Relaxed structures from a DFT study of SiN adsorbed on Si-terminated C54-TiSi2(111)

They can include metastable forms and reference structures, such as a clean host or a free molecule. Learned potentials proposed many of the starting structures, and made any amorphous part.

A slab (NSi49Ti24), relaxed in rev-vdW-DF2 with the first 30 atoms held:
74
Lattice="11.8869 0 0 -3.2621 11.4608 0 0 0 20" pbc="T T F"
Si 0.07 2.651 6
Si 6.014 2.651 6
Si 2.945 6.471 6
Si 8.889 6.471 6
Si -0.123 10.292 6
Si 5.82 10.292 6
Si 3.042 1.896 6.934
Si 8.986 1.896 6.934
Si -0.026 5.716 6.934
Si 5.917 5.716 6.934
Si 2.849 9.536 6.934
Si 8.792 9.536 6.934
Ti 5.072 0.384 7.256
Ti 11.016 0.384 7.256
Ti 2.004 4.204 7.256
Ti 7.947 4.204 7.256
Ti -1.065 8.024 7.256
Ti 4.879 8.024 7.256
Ti -0.968 3.448 8.19
Ti 4.975 3.448 8.19
Ti 1.907 7.269 8.19
Ti 7.85 7.269 8.19
Ti -1.162 11.089 8.19
Ti 4.782 11.089 8.19
Si 1.062 1.936 8.512
Si 7.005 1.936 8.512
Si 3.937 5.757 8.512
Si 9.88 5.757 8.512
Si 0.868 9.577 8.512
Si 6.812 9.577 8.512
Si 4.022 1.203 9.442
Si 6.848 5.029 9.45
Si 3.824 8.848 9.444
Si 9.922 1.233 9.452
Si 0.922 5.034 9.455
Si -2.14 8.846 9.461
Si 2.915 3.44 9.72
Si 8.855 3.476 9.735
Si -0.151 7.278 9.724
Si 5.796 7.275 9.733
Si 2.73 11.076 9.729
Si 8.65 11.085 9.719
Si 5.904 2.695 10.525
Si 2.834 6.507 10.531
Si 8.737 6.529 10.544
Si 5.691 10.343 10.529
Si -0.07 2.706 10.579
Si -0.216 10.336 10.589
Ti 1.969 1.156 11.065
Ti 7.913 1.175 11.142
Ti -1.098 5.032 11.136
Ti 1.834 8.798 11.083
Ti 7.743 8.858 11.143
Ti 4.854 4.986 11.152
Ti 4.917 0.412 11.894
Ti 10.952 0.531 11.93
Ti 1.867 4.268 11.878
Ti 7.727 4.284 11.878
Ti -1.162 8.064 11.916
Ti 4.74 8.104 11.892
Si 0.768 6.565 12.237
Si 3.714 2.649 12.31
Si 9.635 2.745 12.278
Si 6.679 6.591 12.268
Si -2.212 10.299 12.27
Si 3.611 10.377 12.287
N 0.926 0.495 12.822
Si 6.069 2.61 12.888
Si 3.09 6.435 12.895
Si 9.017 6.423 12.897
Si 0.254 10.029 12.935
Si 5.965 10.313 12.876
Si -0.151 3.27 12.995
Si 1.766 1.767 13.784

A slab (NSi49Ti24), relaxed in rev-vdW-DF2 with the first 30 atoms held:
74
Lattice="11.8869 0 0 -3.2621 11.4608 0 0 0 20" pbc="T T F"
Si 0.07 2.651 6
Si 6.014 2.651 6
Si 2.945 6.471 6
Si 8.889 6.471 6
Si -0.123 10.292 6
Si 5.82 10.292 6
Si 3.042 1.896 6.934
Si 8.986 1.896 6.934
Si -0.026 5.716 6.934
Si 5.917 5.716 6.934
Si 2.849 9.536 6.934
Si 8.792 9.536 6.934
Ti 5.072 0.384 7.256
Ti 11.016 0.384 7.256
Ti 2.004 4.204 7.256
Ti 7.947 4.204 7.256
Ti -1.065 8.024 7.256
Ti 4.879 8.024 7.256
Ti -0.968 3.448 8.19
Ti 4.975 3.448 8.19
Ti 1.907 7.269 8.19
Ti 7.85 7.269 8.19
Ti -1.162 11.089 8.19
Ti 4.782 11.089 8.19
Si 1.062 1.936 8.512
Si 7.005 1.936 8.512
Si 3.937 5.757 8.512
Si 9.88 5.757 8.512
Si 0.868 9.577 8.512
Si 6.812 9.577 8.512
Si 0.922 5.029 9.45
Si 4.022 1.208 9.45
Si 9.936 1.215 9.451
Si 6.868 5.016 9.465
Si 3.822 8.841 9.454
Si -2.143 8.852 9.459
Si 2.915 3.449 9.745
Si 8.867 3.454 9.729
Si -0.158 7.281 9.721
Si 5.798 7.257 9.736
Si 2.74 11.078 9.738
Si 8.662 11.102 9.71
Si 5.905 2.684 10.515
Si 2.827 6.501 10.537
Si 8.744 6.532 10.537
Si 5.704 10.345 10.546
Si -0.059 2.757 10.626
Si -0.217 10.353 10.587
Ti 1.978 1.183 11.024
Ti 7.951 1.183 11.148
Ti -1.12 5.03 11.066
Ti 1.825 8.809 11.127
Ti 7.735 8.832 11.147
Ti 4.862 4.985 11.15
Ti 4.91 0.405 11.89
Ti 10.905 0.426 11.899
Ti 1.844 4.234 11.912
Ti 7.848 4.242 11.904
Ti -1.179 8.081 11.921
Ti 4.752 8.078 11.896
Si -2.23 10.367 12.147
Si 9.907 2.748 12.237
Si 0.744 6.51 12.219
Si 6.706 6.544 12.256
Si 3.63 10.37 12.278
Si 3.717 2.69 12.445
Si 6.1 2.614 12.859
Si 3.074 6.432 12.899
Si 9.052 6.417 12.893
Si 5.97 10.24 12.907
N 1.084 0.579 12.965
Si 0.421 2.364 13.024
Si 0.261 9.93 12.967
Si 2.773 0.751 13.742

A slab (NSi49Ti24), relaxed in rev-vdW-DF2 with the first 30 atoms held:
74
Lattice="11.8869 0 0 -3.2621 11.4608 0 0 0 20" pbc="T T F"
Si 0.07 2.651 6
Si 6.014 2.651 6
Si 2.945 6.471 6
Si 8.889 6.471 6
Si -0.123 10.292 6
Si 5.82 10.292 6
Si 3.042 1.896 6.934
Si 8.986 1.896 6.934
Si -0.026 5.716 6.934
Si 5.917 5.716 6.934
Si 2.849 9.536 6.934
Si 8.792 9.536 6.934
Ti 5.072 0.384 7.256
Ti 11.016 0.384 7.256
Ti 2.004 4.204 7.256
Ti 7.947 4.204 7.256
Ti -1.065 8.024 7.256
Ti 4.879 8.024 7.256
Ti -0.968 3.448 8.19
Ti 4.975 3.448 8.19
Ti 1.907 7.269 8.19
Ti 7.85 7.269 8.19
Ti -1.162 11.089 8.19
Ti 4.782 11.089 8.19
Si 1.062 1.936 8.512
Si 7.005 1.936 8.512
Si 3.937 5.757 8.512
Si 9.88 5.757 8.512
Si 0.868 9.577 8.512
Si 6.812 9.577 8.512
Si 9.942 1.216 9.449
Si 0.951 5.034 9.448
Si -2.136 8.848 9.45
Si 3.978 1.198 9.453
Si 6.862 5.024 9.453
Si 3.793 8.868 9.463
Si 2.915 3.441 9.729
Si 8.86 3.457 9.717
Si -0.145 7.265 9.738
Si 5.781 7.275 9.725
Si 2.725 11.107 9.742
Si 8.667 11.097 9.731
Si -0.035 2.7 10.53
Si 5.86 2.697 10.542
Si 2.812 6.53 10.528
Si -0.251 10.321 10.516
Si 8.796 6.511 10.59
Si 5.695 10.363 10.56
Ti 1.984 1.173 11.147
Ti 7.909 1.204 11.109
Ti -1.026 4.996 11.122
Ti 4.846 5.008 11.124
Ti 7.706 8.808 11.062
Ti 1.788 8.826 11.153
Ti 4.87 0.446 11.885
Ti 10.899 0.466 11.885
Ti 7.847 4.214 11.913
Ti 1.883 4.295 11.887
Ti -1.26 8.033 11.895
Ti 4.901 8.177 11.973
Si 9.786 2.723 12.225
Si 6.766 6.407 12.161
Si 3.81 2.755 12.265
Si 0.755 6.578 12.303
Si 3.555 10.4 12.269
Si -2.46 10.293 12.422
Si 0.227 2.634 12.892
Si 6.153 2.575 12.897
Si 3.116 6.511 12.869
N 6.791 8.025 12.871
Si -0.092 10.25 12.867
Si 5.741 10.721 12.942
Si 9.259 6.092 12.975
Si 8.337 8.388 13.728

A slab (NSi49Ti24), relaxed in rev-vdW-DF2 with the first 30 atoms held:
74
Lattice="11.8869 0 0 -3.2621 11.4608 0 0 0 20" pbc="T T F"
Si 0.07 2.651 6
Si 6.014 2.651 6
Si 2.945 6.471 6
Si 8.889 6.471 6
Si -0.123 10.292 6
Si 5.82 10.292 6
Si 3.042 1.896 6.934
Si 8.986 1.896 6.934
Si -0.026 5.716 6.934
Si 5.917 5.716 6.934
Si 2.849 9.536 6.934
Si 8.792 9.536 6.934
Ti 5.072 0.384 7.256
Ti 11.016 0.384 7.256
Ti 2.004 4.204 7.256
Ti 7.947 4.204 7.256
Ti -1.065 8.024 7.256
Ti 4.879 8.024 7.256
Ti -0.968 3.448 8.19
Ti 4.975 3.448 8.19
Ti 1.907 7.269 8.19
Ti 7.85 7.269 8.19
Ti -1.162 11.089 8.19
Ti 4.782 11.089 8.19
Si 1.062 1.936 8.512
Si 7.005 1.936 8.512
Si 3.937 5.757 8.512
Si 9.88 5.757 8.512
Si 0.868 9.577 8.512
Si 6.812 9.577 8.512
Si 6.894 5.021 9.44
Si 3.989 1.196 9.458
Si 9.941 1.211 9.457
Si 0.948 5.032 9.459
Si -2.14 8.838 9.457
Si 3.809 8.841 9.461
Si 2.9 3.427 9.713
Si -0.149 7.26 9.719
Si 5.805 7.272 9.724
Si 2.726 11.083 9.716
Si 8.671 11.086 9.728
Si 8.863 3.458 9.762
Si -0.052 2.687 10.535
Si -0.265 10.33 10.546
Si 5.691 10.327 10.545
Si 5.897 2.667 10.578
Si 2.833 6.538 10.6
Si 8.735 6.494 10.607
Ti 4.846 4.968 10.976
Ti 1.991 1.18 11.14
Ti 7.95 1.183 11.131
Ti -1.046 4.99 11.115
Ti 1.782 8.825 11.113
Ti 7.737 8.837 11.08
Ti 4.941 0.389 11.895
Ti 10.878 0.456 11.893
Ti 1.93 4.264 11.904
Ti 7.687 4.302 11.934
Ti -1.187 8.059 11.888
Ti 4.777 8.066 11.903
Si 3.907 2.708 12.206
Si 3.638 10.344 12.238
Si 9.723 2.767 12.277
Si 0.809 6.555 12.254
Si -2.325 10.377 12.271
N 5.967 5.407 12.62
Si 7.001 6.832 12.585
Si 0.173 2.679 12.896
Si 0.013 10.22 12.91
Si 5.957 10.286 12.918
Si 6.227 2.334 13.018
Si 9.254 6.254 12.991
Si 3.09 6.432 13.038
Si 4.822 4.544 13.739
